Relaxed structures: amorphous SiO2/HfO2 with an oxide layer of 75% Rb and 25% Sn

Each slab has the added oxide between SiO2 below and HfO2 above. Learned potentials melted, quenched and relaxed it. DFT then relaxed only its middle, for up to 12 steps.

A slab (Hf24O103Rb6Si24Sn2), relaxed in r2SCAN:
159
Lattice="10.5 0 0 0 10.5 0 0 0 30" pbc="T T F"
O 6.726 3.791 5.433
O 4.233 2.712 5.503
O 1.91 1.123 5.892
O 9.252 4.657 5.929
Si 5.255 3.833 6.118
O 4.84 5.424 6.097
O 0.233 6.815 6.246
O 0.331 9.541 6.268
Si 3.357 1.663 6.419
Si 7.985 3.82 6.461
O 4.16 0.255 6.647
O 8.543 8.26 6.721
O 8.288 2.269 6.779
Si 10.364 5.351 6.884
Si 10.164 8.204 6.881
Si 1.011 0.326 6.994
O 1.026 4.237 7.027
O 6.202 9.382 7.12
O 4.175 7.852 7.253
Si 4.406 6.244 7.462
Si 4.647 9.438 7.5
O 10.489 1.35 7.699
O 2.946 2.609 7.7
O 5.408 3.419 7.714
Si 7.622 9.087 7.774
O 7.623 4.59 7.851
O 3.037 5.492 7.853
Si 8.918 1.454 8.017
Si 2.288 4.052 8.028
O 8.337 10.475 8.111
O 1.908 10.267 8.218
O 9.9 5.67 8.416
O 10.433 8.205 8.495
Si 6.268 4.406 8.704
O 5.475 5.844 8.671
O 4.267 9.809 9.041
O 7.386 8.302 9.159
O 8.599 2.178 9.415
Si 10.288 6.881 9.422
O 1.798 3.912 9.542
Si 2.748 10.154 9.573
O 1.187 6.46 10.073
O 6.381 3.961 10.204
Rb 5.712 1.449 10.4
O 2.745 1.031 10.468
O 9.213 7.329 10.538
O 2.318 8.958 10.563
Si 1.719 5.057 10.703
Si 8.069 8.536 10.668
O 8.623 10.152 10.697
Si 9.068 1.213 10.793
Rb 4.736 7.259 10.95
O 0.18 1.299 10.954
O 3.057 5.217 11.478
O 0.416 4.503 11.615
Si 1.627 1.24 11.675
O 7.087 8.225 11.831
Rb 8.116 5.387 12.143
Si 1.843 8.838 12.144
O 8.428 1.855 12.181
O 0.461 8.059 12.388
O 1.867 2.541 12.62
O 1.839 10.429 12.606
Si 0.878 3.832 13.015
O 2.841 8.005 13.12
Rb 4.423 4.146 13.333
Si 9.065 1.88 13.719
O 10.061 3.187 13.779
O 9.904 0.506 13.935
O 1.592 4.944 13.907
Sn 1.128 7.016 14.02
O 9.829 6.275 14.483
O 8.015 2.053 14.933
O 0.667 8.833 15.01
Si 9.923 9.805 15.041
Rb 3.521 9.567 15.247
O 8.39 9.247 15.272
O 7.379 4.763 15.618
O 2.263 6.759 15.697
O 5.357 2.085 15.846
O 3.192 4.159 15.925
Hf 9.27 5.325 16.049
Hf 7.143 3.005 16.498
Si 2.249 5.366 16.485
O 10.009 0.071 16.567
O 0.744 4.738 16.801
O 2.338 1.244 16.934
Hf 3.888 2.63 16.915
Rb 5.567 6.799 16.999
Sn 7.977 10.107 17.001
O 6.067 9.695 17.221
O 9.169 6.719 17.381
O 8.862 3.819 17.594
O 7.625 1.423 17.884
O 5.492 3.759 17.863
O 3.006 5.711 17.904
Hf 0.922 0.437 17.996
O 10.255 1.882 18.645
O 8.651 9.047 18.587
O 4.184 1.711 18.743
O 1.136 8.916 18.739
Hf 5.264 0.04 18.843
Hf 0.094 3.972 18.762
Hf 10.239 7.455 18.832
O 3.965 9.067 18.771
O 0.777 5.835 19.354
O 2.029 3.512 19.477
Si 5.641 4.16 19.476
O 5.145 5.704 19.561
Hf 8.454 2.018 19.818
Hf 3.018 5.475 19.824
O 1.773 0.546 19.879
O 6.973 3.4 19.926
O 6.829 0.174 20.049
Hf 2.687 9.145 20.232
Hf 3.006 1.989 20.4
O 4.392 3.646 20.542
O 9.64 3.56 20.487
Hf 8.14 9.253 20.51
O 9.367 7.542 20.594
O 4.151 0.194 20.74
O 9.362 0.266 20.67
O 2.951 7.244 20.667
O 0.912 2.009 22.269
O 6.162 2.012 22.268
O 0.91 5.5 22.27
O 6.161 5.502 22.27
O 0.908 9 22.266
O 6.158 9.005 22.265
O 3.635 2.002 22.469
O 8.883 2.003 22.463
O 3.632 5.5 22.469
O 8.883 5.502 22.466
O 3.63 8.998 22.463
O 8.881 9.004 22.457
Hf 9.996 0.253 22.748
Hf 9.995 7.252 22.749
Hf 4.744 0.25 22.75
Hf 4.749 3.752 22.756
Hf 9.999 3.753 22.753
Hf 4.744 7.25 22.752
Hf 7.409 9.002 23.848
Hf 2.16 1.999 23.856
Hf 7.41 2.001 23.852
Hf 2.159 5.497 23.858
Hf 7.41 5.502 23.855
Hf 2.158 8.996 23.853
O 0.862 0.254 24.222
O 6.113 0.256 24.222
O 0.865 3.752 24.23
O 6.116 3.755 24.232
O 0.862 7.249 24.225
O 6.114 7.257 24.223
O 3.303 0.244 24.276
O 8.555 0.25 24.273
O 3.308 3.748 24.282
O 8.558 3.751 24.276
O 3.303 7.249 24.28
O 8.555 7.255 24.274

A slab (Hf24O103Rb6Si24Sn2), relaxed in r2SCAN:
159
Lattice="10.5 0 0 0 10.5 0 0 0 30" pbc="T T F"
O 2.177 1.953 5.302
O 4.917 3.121 5.564
O 10.025 1.533 5.72
O 7.594 2.522 5.816
O 1.139 9.95 5.822
O 7.888 10.375 5.949
Si 1.027 1.058 6.08
Si 3.613 2.255 6.075
O 4.228 0.771 6.248
O 7.317 7.693 6.346
Si 8.544 1.323 6.364
Si 6.32 3.353 6.401
O 6.665 4.953 6.408
O 0.892 7.412 6.56
O 9.104 5.886 6.681
O 3.289 8.769 6.7
O 0.946 4.78 6.902
Si 1.653 8.799 6.869
Si 7.343 9.203 6.949
Si 7.544 6.204 6.988
Si 0.102 6.146 7.21
Si 4.272 9.977 7.218
O 5.803 9.532 7.34
O 3.107 3.1 7.375
O 1.308 1.248 7.685
O 6.145 2.661 7.879
Si 2.081 4.221 7.91
O 8.712 1.345 8.009
O 8.376 9.32 8.229
O 3.034 5.487 8.265
O 1.35 9.315 8.41
O 3.615 0.023 8.603
O 7.179 6.339 8.567
Si 2.012 0.276 8.797
O 10.498 6.438 8.79
Si 8.544 0.18 9.133
Si 6.443 2.177 9.444
O 1.567 3.742 9.364
O 7.003 0.614 9.599
Si 3.377 6.253 9.664
O 4.793 7.041 9.677
Si 6.225 6.221 9.834
O 7.737 3.043 9.945
O 5.75 4.73 10.095
O 2.148 7.233 10.063
O 1.739 0.837 10.26
Si 0.583 6.768 10.259
O 9.47 10.496 10.409
O 5.271 2.266 10.568
O 10.175 2.636 10.698
Si 1.808 4.286 10.893
O 3.291 5.035 10.852
O 10.075 7.736 11.035
O 7.153 6.721 11.062
Si 8.679 2.959 11.226
O 0.679 5.397 11.155
Si 0.928 1.777 11.278
O 1.881 2.968 11.825
Sn 5.075 3.894 11.77
O 8.6 4.409 11.944
Si 9.326 0.298 12.037
Rb 5.626 9.636 12.138
O 8.357 1.623 12.17
Si 7.652 5.734 12.28
O 0.335 0.815 12.449
Si 9.733 7.905 12.637
O 8.963 9.397 12.74
O 6.329 5.08 12.925
O 8.614 6.763 13.115
O 4.184 3.245 13.298
O 3.701 8.114 13.376
O 0.547 7.839 13.475
O 2.307 5.254 13.702
Hf 2.373 7.22 14.312
Rb 2.919 0.605 14.494
Rb 10.239 4.214 14.455
O 6.479 0.188 14.559
Hf 3.416 4.22 14.959
O 2.016 3.038 15.545
Si 6.672 1.389 15.564
O 8.16 2.108 15.621
O 5.431 2.496 15.569
O 3.401 6.124 15.845
O 2.225 8.71 15.776
Rb 8.464 9.059 15.934
O 0.287 6.985 16.223
Rb 4.924 8.959 16.18
Rb 6.844 5.773 16.519
Si 1.071 8.312 16.817
O 9.424 4.425 17.088
O 6.542 0.9 17.203
O 3.917 4.072 17.301
O 0.147 9.505 17.282
O 3.371 1.335 17.509
Sn 8.602 2.692 17.526
O 10.475 1.781 17.562
Hf 5.182 2.558 17.63
Hf 1.774 2.71 17.61
O 6.847 3.562 17.89
Hf 3.289 5.89 17.987
Hf 10.318 5.916 17.97
O 1.524 4.674 18.053
O 4.928 7.002 18.086
O 8.675 7.049 18.079
O 1.749 7.452 18.132
O 8.451 9.757 18.704
O 5.083 9.744 18.799
Hf 10.232 0.161 19.107
O 1.66 9.996 19.21
Hf 6.809 0.22 19.347
O 8.54 1.769 19.343
Hf 3.431 0.34 19.405
O 5.168 1.798 19.522
O 1.879 2.073 19.502
Hf 5.166 7.803 19.925
Hf 8.481 7.795 19.907
O 3.305 6.222 20.028
O 10.41 6.239 20.012
Hf 1.622 8.093 20.131
O 6.854 6.362 20.178
O 10.245 8.863 20.256
O 3.451 8.873 20.442
O 6.827 8.926 20.37
O 10.37 3.592 21.01
O 3.414 3.621 21.064
O 6.901 3.571 21.059
O 6.926 1.024 21.248
O 10.348 1.004 21.166
O 3.416 1.085 21.288
Hf 1.633 2.64 21.451
Hf 5.148 2.649 21.513
Hf 8.642 2.593 21.455
O 1.619 7.034 21.858
O 5.12 7.033 21.853
O 8.633 7.03 21.857
Hf 3.39 5.5 22.055
Hf 6.895 5.497 22.055
Hf 10.39 5.496 22.057
O 1.623 9.604 22.535
O 5.129 9.606 22.523
O 8.623 9.6 22.538
O 1.639 4.511 22.554
O 5.14 4.513 22.552
O 8.639 4.507 22.562
Hf 3.37 0.205 23.072
Hf 6.872 0.205 23.084
Hf 10.369 0.203 23.082
O 1.629 1.541 23.237
O 5.128 1.541 23.239
O 8.63 1.537 23.255
Hf 1.626 7.936 23.664
Hf 5.127 7.941 23.659
Hf 8.629 7.933 23.665
O 3.38 6.686 23.796
O 6.88 6.688 23.793
O 10.38 6.682 23.802
O 3.382 9.127 24.375
O 6.869 9.126 24.384
O 10.375 9.123 24.384

A slab (Hf24O103Rb6Si24Sn2), relaxed in r2SCAN:
159
Lattice="10.5 0 0 0 10.5 0 0 0 29" pbc="T T F"
O 4.544 0.043 5.146
O 7.251 0.693 5.062
O 0.292 7.362 5.093
O 1.915 9.595 5.218
O 9.718 9.804 5.178
O 3.735 7.748 5.287
O 5.562 2.706 5.536
O 0.119 4.393 5.511
Si 5.759 1.071 5.699
Si 0.486 8.895 5.663
Si 3.477 9.357 5.668
Si 8.717 0.44 5.794
O 9.642 1.796 5.793
O 4.323 5.068 5.793
Si 0.344 5.976 5.99
Si 3.5 6.407 6.249
Si 5.507 4.121 6.408
Si 10.071 3.192 6.505
O 6.832 5.11 6.54
O 1.92 6.02 6.467
O 9.479 6.137 6.919
O 5.866 0.78 7.296
O 8.721 3.647 7.27
O 0.529 8.757 7.297
O 3.595 9.379 7.297
O 8.28 10.356 7.266
Si 8.234 5.179 7.407
O 0.654 3.058 7.721
O 4.152 6.838 7.676
O 6.113 8.684 7.682
O 5.189 3.599 7.916
Si 6.819 10.139 7.949
Si 4.563 8.34 8.101
O 0.574 0.648 8.293
O 2.94 2.158 8.72
Si 0.458 9.596 8.669
Si 1.318 2.063 8.783
O 7.384 4.948 8.916
Si 5.855 4.289 9.248
O 10.065 6.358 9.647
O 9.761 9.094 9.594
O 1.813 9.433 9.619
O 6.921 10.203 9.563
O 4.309 8.425 9.678
O 4.881 5.36 9.895
Si 4.006 2.261 10.024
O 5.6 2.766 10.024
Rb 8.344 1.966 10.303
O 0.846 2.472 10.306
Si 9.45 7.704 10.373
O 3.78 0.731 10.564
O 7.858 7.876 10.583
Si 2.503 10.23 10.855
Si 7.171 9.344 10.978
O 3.32 3.262 11.056
Si 0.194 5.798 11.128
O 1.699 5.391 11.274
Si 4.326 8.243 11.285
O 9.587 4.659 11.563
Sn 3.794 5.091 11.605
O 1.265 0.423 11.669
O 5.799 8.764 11.685
O 10.201 7.297 11.795
Si 1.085 2.04 11.89
O 3.209 9.266 11.931
O 3.899 6.948 12.046
O 7.905 10.197 12.057
O 5.766 5.004 12.37
O 10.191 2.414 12.646
O 7.687 3.204 12.839
Si 9.252 3.74 12.871
O 2.228 2.26 13.033
Rb 7.721 6.913 13.293
O 5.074 2.712 13.385
Si 6.254 3.876 13.375
O 3.263 4.535 13.712
Si 3.482 2.908 13.872
Rb 5.442 10.354 13.936
O 9.472 4.649 14.116
Rb 1.698 10.122 14.441
O 6.572 4.447 14.872
O 3.51 1.97 15.193
O 3.451 7.601 15.182
O 0.753 6.198 15.361
Hf 2.688 5.747 15.49
O 1.763 3.877 15.932
Sn 10.228 4.596 15.994
Rb 7.103 1.713 16.106
O 9.595 2.733 16.19
O 4.275 4.552 16.373
Hf 6.162 5.168 16.709
Rb 10.158 8.147 16.682
O 5.081 9.843 16.861
Hf 3.071 2.784 17.016
Hf 3.719 8.37 16.994
O 8.493 5.496 17.05
O 5.495 6.952 17.351
O 2.123 9.475 17.361
O 2.522 6.475 17.47
O 8.968 0.514 17.69
O 1.613 1.572 17.813
O 4.862 1.915 17.788
Hf 10.092 2.221 18.041
O 0.38 4.351 18.066
O 6.304 4.181 18.37
Hf 5.305 10.488 18.794
O 3.277 3.743 18.913
O 8.797 3.235 19.109
Hf 8.951 5.144 19.107
Hf 2.012 5.41 19.094
O 4.158 8.806 19.072
O 6.908 9.078 19.13
Hf 1.725 10.399 19.108
O 0.06 9.04 19.154
Hf 5.561 7.352 19.324
Hf 8.875 9.944 19.315
Hf 5.191 2.99 19.426
O 3.597 0.873 19.742
O 6.621 1.353 19.678
O 0.137 6.16 19.742
O 7.261 6.327 19.734
O 0.023 0.983 19.755
O 3.76 6.319 19.792
O 1.844 4.963 21.373
O 5.343 4.961 21.371
O 8.84 4.963 21.374
O 1.845 10.214 21.37
O 5.342 10.21 21.372
O 8.84 10.213 21.369
O 1.844 2.24 21.566
O 5.342 2.237 21.566
O 8.842 2.239 21.565
O 1.842 7.488 21.564
O 5.342 7.485 21.566
O 8.842 7.488 21.565
Hf 0.092 1.125 21.853
Hf 3.592 1.123 21.857
Hf 7.092 1.123 21.856
Hf 0.091 6.374 21.857
Hf 3.591 6.372 21.854
Hf 7.091 6.372 21.857
Hf 1.844 3.708 22.957
Hf 5.343 3.707 22.955
Hf 8.842 3.708 22.956
Hf 1.843 8.958 22.953
Hf 5.343 8.956 22.955
Hf 8.842 8.959 22.953
O 0.092 5.002 23.329
O 3.593 4.999 23.328
O 7.09 4.999 23.329
O 3.592 10.249 23.329
O 7.093 10.249 23.328
O 0.091 10.252 23.322
O 0.092 2.56 23.381
O 3.592 2.558 23.383
O 7.093 2.558 23.382
O 0.092 7.811 23.381
O 3.591 7.808 23.379
O 7.092 7.808 23.381

A slab (Hf24O103Rb6Si24Sn2), relaxed in r2SCAN:
159
Lattice="10.5 0 0 0 10.5 0 0 0 29" pbc="T T F"
O 6.674 5.241 5.011
O 9.338 4.465 5.151
O 8.583 6.984 5.24
O 5.724 2.921 5.255
O 5.652 0.36 5.384
O 0.932 2.723 5.527
O 3.814 4.537 5.466
O 0.122 8.522 5.482
O 7.84 9.416 5.478
Si 8.158 5.497 5.64
O 5.369 8.294 5.631
O 1.144 0.239 5.725
Si 5.435 4.437 5.709
O 3.397 1.702 5.818
O 3.029 6.829 5.847
Si 9.041 8.372 5.896
Si 5.002 1.686 6.001
Si 6.322 9.556 6.044
Si 0.051 3.935 6.105
Si 1.845 1.586 6.228
O 1.177 5.092 6.327
Si 1.333 9.261 6.329
Si 2.759 5.348 6.428
O 2.973 9.179 6.372
Si 4.019 7.942 6.463
O 5.596 4.886 7.271
O 8.157 5.403 7.268
O 5.412 1.902 7.546
O 9.838 3.473 7.5
O 8.956 8.503 7.518
O 6.14 9.698 7.662
O 1.737 1.59 7.847
O 4.577 7.365 7.899
O 0.969 8.95 7.886
O 3.217 5.222 8.011
Si 8.679 4.283 8.318
Si 4.744 5.787 8.325
Si 9.995 9.21 8.531
O 9.903 0.354 8.58
O 7.448 3.324 8.776
Si 6.217 2.286 8.89
Si 0.755 1.149 9.042
Si 6.106 9.925 9.312
O 6.837 0.909 9.505
O 9.367 4.984 9.623
O 5.068 2.947 9.802
O 5.156 5.707 9.828
Rb 1.917 6.971 9.819
O 0.432 2.47 9.897
O 9.889 8.478 9.915
O 4.584 10.265 9.923
O 1.492 0.104 10.057
O 6.743 8.807 10.257
O 2.769 3.148 11.116
Si 1.188 2.856 11.288
Si 4.393 3.056 11.258
Si 9.542 5.043 11.286
Si 4.465 0.05 11.539
Si 4.908 5.957 11.453
Si 9.787 8.223 11.506
O 10.059 6.622 11.618
O 0.473 4.23 11.724
Si 1.459 10.469 11.683
O 3.51 6.551 11.822
O 6.178 6.874 11.878
O 4.72 1.626 11.976
O 4.992 4.357 12.022
O 8.363 4.433 12.083
Si 6.685 8.441 12.095
O 8.4 8.74 12.092
O 0.503 9.2 12.101
O 2.983 10.155 12.11
O 0.994 1.474 12.202
Rb 8.149 1.655 12.336
O 5.608 9.732 12.29
Rb 1.672 6.048 13.774
O 6.765 8.314 13.802
Rb 7.074 5.371 14.292
O 8.972 0.135 14.519
O 9.431 7.026 14.534
Sn 8.444 8.752 14.731
Rb 5.698 0.272 15.861
O 10.212 8.922 16.245
Sn 9.745 0.454 16.408
O 0.93 1.453 16.464
Hf 9.836 6.848 16.517
O 7.583 8.718 16.567
O 8.059 1.552 16.774
O 8.265 5.614 16.802
O 1.123 6.104 16.83
Rb 2.523 8.857 16.935
O 3.79 0.706 18.001
Hf 1.943 1.786 18.233
O 0.79 3.615 18.221
O 3.554 6.696 18.224
O 3.367 3.581 18.288
O 9.169 0.019 18.43
Hf 2.145 5.213 18.393
O 9.242 7.251 18.445
Hf 7.8 8.862 18.553
O 1.32 10.467 18.589
O 8.452 3.596 18.713
Hf 7.698 5.524 18.714
Hf 7.713 1.672 18.75
O 6.488 10.318 18.877
O 6.569 7.366 19.079
O 5.863 4.993 19.314
O 5.921 2.142 19.511
Hf 4.652 0.279 19.7
Hf 4.69 6.945 19.792
Hf 4.569 3.56 19.926
Hf 10.137 3.595 19.9
O 0.847 5.493 19.904
O 0.817 1.924 20.043
Hf 0.004 10.491 20.038
Hf 10.323 7.221 20.17
O 4.095 8.853 20.177
O 8.839 1.747 20.433
O 3.498 1.823 20.445
O 3.491 5.318 20.432
O 8.811 5.457 20.436
O 0.979 8.714 20.351
O 8.825 8.849 20.432
O 4.725 0.08 22.088
O 9.977 0.088 22.092
O 4.719 3.583 22.083
O 9.971 3.597 22.089
O 4.727 7.078 22.091
O 9.979 7.102 22.1
O 2.196 0.086 22.284
O 7.446 0.087 22.288
O 2.19 3.586 22.276
O 7.442 3.592 22.282
O 2.197 7.089 22.287
O 7.448 7.091 22.295
Hf 3.306 1.837 22.565
Hf 8.556 1.841 22.569
Hf 3.31 5.335 22.566
Hf 8.56 5.341 22.579
Hf 3.312 8.836 22.571
Hf 8.565 8.841 22.583
Hf 0.723 0.09 23.677
Hf 5.972 0.084 23.676
Hf 0.722 3.589 23.672
Hf 5.968 3.585 23.671
Hf 0.728 7.091 23.682
Hf 5.973 7.083 23.679
O 4.671 1.836 24.041
O 9.922 1.848 24.043
O 4.675 5.328 24.044
O 4.676 8.832 24.049
O 1.866 1.84 24.094
O 7.113 1.837 24.094
O 1.872 5.335 24.093
O 7.118 5.334 24.103
O 9.929 5.345 24.052
O 1.871 8.841 24.1
O 7.118 8.837 24.105
O 9.928 8.849 24.063

A slab (Hf24O103Rb6Si24Sn2), relaxed in r2SCAN:
159
Lattice="10.5 0 0 0 10.5 0 0 0 29" pbc="T T F"
O 9.456 5.36 5.065
O 6.75 5.894 5.086
O 4.896 7.964 5.06
O 4.37 0.25 5.361
O 1.628 4.806 5.447
O 0.571 7.324 5.361
O 4.18 5.397 5.519
O 2.514 9.02 5.462
Si 5.356 6.507 5.679
O 6.089 2.103 5.827
O 3.513 2.834 5.806
Si 0.357 5.767 5.8
Si 4.083 9.208 5.785
O 0.042 10.028 5.815
Si 8.049 5.33 5.891
Si 1.043 8.726 6.021
Si 3.06 4.377 6.119
Si 4.574 1.642 6.179
O 7.927 3.803 6.4
O 8.487 1.21 6.596
Si 7.349 2.369 6.808
Si 9.803 0.37 7.019
O 8.207 6.273 7.212
O 5.62 6.753 7.262
O 0.142 5.611 7.421
O 4.476 9.098 7.366
O 1.114 8.47 7.614
O 0.369 1.413 7.723
O 2.906 4.525 7.743
O 4.504 1.344 7.784
O 9.441 9.755 8.148
Si 4.758 7.742 8.2
O 6.78 2.412 8.344
Si 9.351 6.058 8.326
O 3.315 7.041 8.366
Si 0.017 8.71 8.771
Si 5.511 1.548 9.06
Si 0.826 1.996 9.145
Si 2.99 5.561 9.063
O 9.651 7.41 9.143
O 6.046 0.005 9.406
O 9 4.935 9.383
Rb 6.332 4.817 9.489
O 5.682 7.932 9.489
O 2.181 1.748 9.77
O 1.53 5.809 9.823
O 10.145 2.728 9.928
O 0.616 9.392 10.128
O 3.962 5.104 10.186
O 5.229 2.257 10.408
Si 5.606 9.29 10.354
Si 9.39 4.033 10.687
O 4.104 9.327 10.963
Rb 8.092 1.018 11.089
Si 1.177 5.91 11.402
O 8.144 3.609 11.505
O 10.468 4.841 11.598
O 6.64 9.097 11.58
Si 0.726 9.039 11.729
O 0.72 7.426 11.788
Rb 3.251 2.845 11.919
O 2.068 9.673 12.446
O 2.244 5.441 12.538
Si 3.603 9.099 12.496
O 9.951 9.732 12.468
Rb 6.133 4.919 12.942
O 3.515 7.601 13.036
Si 6.383 9.139 13.193
O 4.851 9.778 13.375
O 7.576 10.127 13.719
Si 2.765 6.366 13.826
O 6.552 7.706 13.859
Si 9.199 9.799 13.948
Rb 0.174 4.065 14.484
O 1.427 6.763 14.62
O 9.369 8.313 14.575
O 3.866 5.571 14.675
O 9.735 0.553 14.784
O 8.067 5.254 14.866
Sn 7.752 7.187 15.401
Rb 5.684 0.776 16.138
O 2.86 3.495 16.169
Hf 0.527 7.761 16.184
O 6.043 3.645 16.281
O 9.009 2.991 16.496
Hf 4.434 4.792 16.511
O 6.157 6.239 16.493
Hf 7.772 4.531 16.681
O 9.322 6.602 16.699
O 2.349 8.33 16.685
Hf 9.574 1.024 16.768
O 7.402 8.414 16.937
O 10.083 9.335 16.968
O 7.956 0.724 17.767
O 3.716 1.077 17.869
O 0.725 1.371 17.856
Hf 2.491 2.658 17.914
O 4.168 6.367 18.04
O 0.718 7.054 18.237
Hf 6.016 7.548 18.251
O 4.097 3.857 18.4
Hf 2.7 7.888 18.545
Hf 9.055 7.988 18.462
O 7.594 5.948 18.619
O 4.572 8.944 18.651
O 1.352 4.043 18.841
O 7.324 8.772 19.328
O 9.721 9.57 19.507
Sn 4.043 0.227 19.61
O 2.23 9.536 19.607
Hf 7.798 0.207 19.682
Hf 0.647 0.438 19.717
Hf 0.464 5.495 19.705
Hf 4.454 5.206 19.816
O 9.168 4.375 19.882
O 6.286 4.252 20.017
O 5.9 0.977 20.058
O 2.444 1.587 20.15
Si 7.711 5.04 20.052
O 2.482 6.445 20.133
O 9.406 1.452 20.212
O 5.685 6.785 20.167
O 9.445 6.918 20.191
O 0.662 0.277 21.802
O 4.172 0.277 21.803
O 7.663 0.276 21.806
O 0.662 5.528 21.802
O 4.169 5.528 21.804
O 7.663 5.525 21.806
O 0.662 2.801 21.995
O 4.165 2.803 21.997
O 7.662 2.8 22.003
O 0.664 8.052 21.994
O 4.167 8.052 21.998
O 7.665 8.051 22
Hf 2.414 1.688 22.286
Hf 5.913 1.685 22.291
Hf 9.412 1.686 22.289
Hf 2.415 6.938 22.286
Hf 5.915 6.936 22.29
Hf 9.413 6.937 22.288
Hf 0.663 4.272 23.384
Hf 4.164 4.272 23.387
Hf 7.663 4.271 23.389
Hf 0.666 9.522 23.385
Hf 4.168 9.522 23.387
Hf 7.666 9.521 23.389
O 2.415 0.314 23.755
O 5.914 0.312 23.765
O 9.414 0.314 23.762
O 2.412 3.124 23.81
O 5.911 3.121 23.817
O 9.414 3.123 23.814
O 2.413 5.564 23.756
O 5.913 5.562 23.763
O 9.412 5.564 23.76
O 2.415 8.374 23.811
O 5.915 8.371 23.816
O 9.417 8.373 23.812

A slab (Hf24O103Rb6Si24Sn2), relaxed in r2SCAN:
159
Lattice="10.5 0 0 0 10.5 0 0 0 29" pbc="T T F"
O 3.771 7.743 5.056
O 9.585 5.311 5.16
O 9.933 0.17 5.334
O 9.465 2.635 5.283
O 1.26 6.575 5.333
O 5.697 9.625 5.337
O 1.648 9.165 5.434
O 7.476 1.032 5.697
O 9.752 8.157 5.713
O 6.062 6.858 5.827
Si 2.315 7.725 5.752
Si 5.131 8.196 5.843
Si 10.224 6.617 5.898
O 4.958 1.707 6.033
Si 0.182 9.459 6.05
Si 9.016 1.282 6.051
Si 9.757 3.975 6.088
Si 6.038 0.501 6.16
O 5.662 4.224 6.402
O 0.708 3.971 6.805
Si 4.71 3.021 6.971
O 3.136 3.356 6.999
Si 5.891 5.716 7.001
O 8.655 4.036 7.276
O 2.402 7.455 7.362
O 4.741 8.423 7.414
O 9.818 6.382 7.469
O 0.458 9.829 7.626
O 6.136 0.165 7.719
O 9.345 1.273 7.671
Si 1.774 3.389 7.87
O 4.539 5.926 7.893
O 7.151 5.95 7.99
Si 8.667 5.42 8.11
Si 3.788 7.325 8.169
O 1.317 1.88 8.301
Si 0.189 0.711 8.46
O 5.104 2.772 8.516
O 1.546 4.426 9.122
Si 6.321 0.011 9.336
O 9.265 4.955 9.531
O 3.505 7.654 9.709
O 4.893 9.928 9.856
O 0.143 0.318 10.011
O 7.471 9.561 10.021
O 6.57 1.437 10.087
Si 5.526 2.671 10.055
Si 0.243 4.719 10.171
O 5.966 7.55 10.346
Si 4.644 8.486 10.526
O 6.113 4.028 10.729
O 8.732 7.374 10.705
O 4.146 2.364 10.865
Rb 3.451 5.152 10.867
O 0.596 6.177 10.856
Si 7.366 8.181 10.936
O 0.223 3.412 11.073
Si 0.654 10.331 11.486
Si 10.099 7.263 11.631
O 0.249 8.764 11.653
O 2.274 10.358 11.687
O 4.167 8.648 12.036
Si 6.312 4.377 12.364
Si 4.027 2.24 12.503
O 7.067 8.263 12.539
O 0.034 0.821 12.602
O 5.708 5.88 12.678
O 7.82 4.181 12.771
Si 3.415 9.918 12.778
O 4.437 0.709 12.897
O 2.571 2.636 13.021
Sn 0.465 2.801 12.961
O 5.219 3.273 13.034
O 9.852 6.834 13.133
Rb 7.5 1.077 13.649
O 0.738 4.668 13.594
Rb 2.672 6.551 13.595
Si 6.457 7.103 13.626
Sn 9.256 5.05 14.128
O 2.965 9.38 14.193
O 9.505 2.897 14.314
O 7.603 6.328 14.418
O 5.389 7.801 14.601
Rb 0.388 8.643 15.4
Rb 2.405 3.364 15.829
Hf 4.099 8.866 15.974
O 9.579 5.455 16.054
O 2.863 7.12 16.069
O 5.611 10.332 16.376
Rb 6.381 5.929 16.818
O 2.766 10.161 16.796
O 4.11 4.827 17.714
O 4.443 7.855 17.797
Hf 6.147 0.934 17.924
O 4.42 2.192 17.876
O 7.919 2.274 17.855
O 1.249 4.842 17.855
Hf 9.943 5.983 17.866
Hf 2.833 6.296 17.902
O 8.4 7.331 17.898
O 0.914 7.408 17.927
O 0.945 1.852 18.062
Hf 2.911 0.818 18.389
Hf 9.541 1.08 18.419
O 7.729 10.284 18.567
O 10.107 9.772 18.979
O 4.826 10.456 19.041
O 9.569 4.5 19.226
Hf 4.464 3.678 19.389
O 6.275 4.66 19.386
Hf 8.127 8.479 19.423
Hf 1.135 3.571 19.487
Hf 7.773 3.473 19.598
Hf 0.999 8.496 19.603
Hf 4.431 8.633 19.61
O 2.506 9.827 19.638
O 2.741 4.662 19.875
O 2.794 7.313 19.904
O 6.246 2.109 19.974
O 2.715 2.173 19.983
O 6.279 7.808 19.98
O 9.62 2.04 20.055
O 9.788 7.359 20.092
O 0.982 3.314 21.674
O 4.487 3.313 21.668
O 7.986 3.314 21.671
O 0.987 8.565 21.684
O 4.489 8.566 21.684
O 7.99 8.568 21.685
O 0.986 0.787 21.871
O 4.486 0.786 21.87
O 7.986 0.787 21.878
O 0.988 6.039 21.872
O 4.488 6.039 21.867
O 7.987 6.042 21.872
Hf 2.736 1.903 22.154
Hf 6.236 1.902 22.156
Hf 9.735 1.905 22.16
Hf 2.738 7.156 22.165
Hf 6.237 7.157 22.164
Hf 9.738 7.157 22.166
Hf 0.986 4.568 23.258
Hf 4.486 4.566 23.252
Hf 7.985 4.566 23.256
Hf 0.986 9.821 23.267
Hf 4.486 9.82 23.267
Hf 7.986 9.819 23.271
O 2.737 3.275 23.623
O 6.235 3.272 23.625
O 9.733 3.274 23.631
O 2.736 8.527 23.638
O 6.238 8.524 23.64
O 9.739 8.527 23.641
O 2.736 0.47 23.688
O 6.233 0.468 23.692
O 9.737 0.469 23.692
O 2.738 5.715 23.686
O 6.234 5.713 23.685
O 9.736 5.715 23.686
